Relaxed structures: RbK2OCl

In RbK2OCl, every K atom was replaced by Li, Na or Cs. Each began in the structure of RbK2OCl, and the atoms and the lattice relaxed within its symmetry.

RbK2OCl (P4/mbm), relaxed in LDA (Quantum ESPRESSO):
{"group": "P4/mbm", "cell": {"a": 6.819, "c": 5.397}, "sites": [["Cl", "2d", 0, 0.5, 0], ["K", "4h", 0.1735, 0.6735, 0.5], ["O", "2b", 0, 0, 0.5], ["Rb", "2a", 0, 0, 0]]}

RbK2OCl (P4/mbm), relaxed in PBEsol+D3(BJ) (SIESTA):
{"group": "P4/mbm", "cell": {"a": 6.885, "c": 5.44}, "sites": [["Cl", "2d", 0, 0.5, 0], ["K", "4h", 0.176, 0.676, 0.5], ["O", "2b", 0, 0, 0.5], ["Rb", "2a", 0, 0, 0]]}

RbLi2OCl (P4/mmm), unstable to distortion according to a learned potential, relaxed in PBEsol (VASP):
{"group": "P4/mmm", "cell": {"a": 4.142, "c": 5.653}, "sites": [["Cl", "1c", 0.5, 0.5, 0], ["Li", "2e", 0, 0.5, 0.5], ["O", "1b", 0, 0, 0.5], ["Rb", "1a", 0, 0, 0]]}

RbLi2OCl (P4/mmm), unstable to distortion according to a learned potential, relaxed in r2SCAN (VASP):
{"group": "P4/mmm", "cell": {"a": 4.171, "c": 5.721}, "sites": [["Cl", "1c", 0.5, 0.5, 0], ["Li", "2e", 0, 0.5, 0.5], ["O", "1b", 0, 0, 0.5], ["Rb", "1a", 0, 0, 0]]}

RbLi2OCl (P4/mmm), unstable to distortion according to a learned potential, relaxed in LDA (Quantum ESPRESSO):
{"group": "P4/mmm", "cell": {"a": 4.081, "c": 5.513}, "sites": [["Cl", "1c", 0.5, 0.5, 0], ["Li", "2e", 0, 0.5, 0.5], ["O", "1b", 0, 0, 0.5], ["Rb", "1a", 0, 0, 0]]}

RbLi2OCl (P4/mmm), unstable to distortion according to a learned potential, relaxed in PBEsol+D3(BJ) (SIESTA):
{"group": "P4/mmm", "cell": {"a": 4.117, "c": 5.47}, "sites": [["Cl", "1c", 0.5, 0.5, 0], ["Li", "2e", 0, 0.5, 0.5], ["O", "1b", 0, 0, 0.5], ["Rb", "1a", 0, 0, 0]]}

RbNa2OCl (P4/mbm), unstable to distortion according to a learned potential, relaxed in PBEsol (VASP):
{"group": "P4/mbm", "cell": {"a": 6.393, "c": 5.549}, "sites": [["Cl", "2d", 0, 0.5, 0], ["Na", "4h", 0.2162, 0.7162, 0.5], ["O", "2b", 0, 0, 0.5], ["Rb", "2a", 0, 0, 0]]}

RbNa2OCl (P4/mbm), unstable to distortion according to a learned potential, relaxed in r2SCAN (VASP):
{"group": "P4/mbm", "cell": {"a": 6.408, "c": 5.579}, "sites": [["Cl", "2d", 0, 0.5, 0], ["Na", "4h", 0.2162, 0.7162, 0.5], ["O", "2b", 0, 0, 0.5], ["Rb", "2a", 0, 0, 0]]}

RbNa2OCl (P4/mbm), unstable to distortion according to a learned potential, relaxed in LDA (Quantum ESPRESSO):
{"group": "P4/mbm", "cell": {"a": 6.259, "c": 5.406}, "sites": [["Cl", "2d", 0, 0.5, 0], ["Na", "4h", 0.2075, 0.7075, 0.5], ["O", "2b", 0, 0, 0.5], ["Rb", "2a", 0, 0, 0]]}

RbNa2OCl (P4/mbm), unstable to distortion according to a learned potential, relaxed in PBEsol+D3(BJ) (SIESTA):
{"group": "P4/mbm", "cell": {"a": 6.306, "c": 5.406}, "sites": [["Cl", "2d", 0, 0.5, 0], ["Na", "4h", 0.2039, 0.7039, 0.5], ["O", "2b", 0, 0, 0.5], ["Rb", "2a", 0, 0, 0]]}

RbCs2OCl (P4/mbm), unstable to distortion according to a learned potential, relaxed in PBEsol (VASP):
{"group": "P4/mbm", "cell": {"a": 7.763, "c": 5.623}, "sites": [["Cl", "2d", 0, 0.5, 0], ["Cs", "4h", 0.1785, 0.6785, 0.5], ["O", "2b", 0, 0, 0.5], ["Rb", "2a", 0, 0, 0]]}

RbCs2OCl (P4/mbm), unstable to distortion according to a learned potential, relaxed in r2SCAN (VASP):
{"group": "P4/mbm", "cell": {"a": 7.877, "c": 5.662}, "sites": [["Cl", "2d", 0, 0.5, 0], ["Cs", "4h", 0.1824, 0.6824, 0.5], ["O", "2b", 0, 0, 0.5], ["Rb", "2a", 0, 0, 0]]}

RbCs2OCl (P4/mbm), unstable to distortion according to a learned potential, relaxed in LDA (Quantum ESPRESSO):
{"group": "P4/mbm", "cell": {"a": 7.48, "c": 5.55}, "sites": [["Cl", "2d", 0, 0.5, 0], ["Cs", "4h", 0.1752, 0.6752, 0.5], ["O", "2b", 0, 0, 0.5], ["Rb", "2a", 0, 0, 0]]}

RbCs2OCl (P4/mbm), unstable to distortion according to a learned potential, relaxed in PBEsol+D3(BJ) (SIESTA):
{"group": "P4/mbm", "cell": {"a": 7.518, "c": 5.581}, "sites": [["Cl", "2d", 0, 0.5, 0], ["Cs", "4h", 0.1763, 0.6763, 0.5], ["O", "2b", 0, 0, 0.5], ["Rb", "2a", 0, 0, 0]]}
